Relaxed structures from a DFT study of Ruddlesden-Popper Sr2TiO4; (001) film at -1% biaxial strain

They can include metastable forms, forms that only their symmetry keeps from distorting, and reference structures, such as a clean host or a free molecule. Many lattices were held, and may come from another functional. Learned potentials proposed many of the starting structures, and made any amorphous part.

A crystal, started in the Ruddlesden–Popper n = 1 structure (Sr2TiO4), relaxed in PBEsol while clamped as a (001) film:
{"group": "I4/mmm", "cell": {"a": 3.833, "c": 12.583}, "sites": [["O", "4c", 0, 0.5, 0], ["O", "4e", 0, 0, 0.1585], ["Sr", "4e", 0, 0, 0.3542], ["Ti", "2a", 0, 0, 0]]}

A crystal, started in the Ruddlesden–Popper n = 1 structure (Sr2TiO4), relaxed in r2SCAN+rVV10 while clamped as a (001) film:
{"group": "I4/mmm", "cell": {"a": 3.837, "c": 12.64}, "sites": [["O", "4c", 0, 0.5, 0], ["O", "4e", 0, 0, 0.1581], ["Sr", "4e", 0, 0, 0.3539], ["Ti", "2a", 0, 0, 0]]}

A crystal, started in the Ruddlesden–Popper n = 1 structure (Sr2TiO4), relaxed in LDA while clamped as a (001) film:
{"group": "I4/mmm", "cell": {"a": 3.796, "c": 12.46}, "sites": [["O", "4c", 0, 0.5, 0], ["O", "4e", 0, 0, 0.1588], ["Sr", "4e", 0, 0, 0.3542], ["Ti", "2a", 0, 0, 0]]}
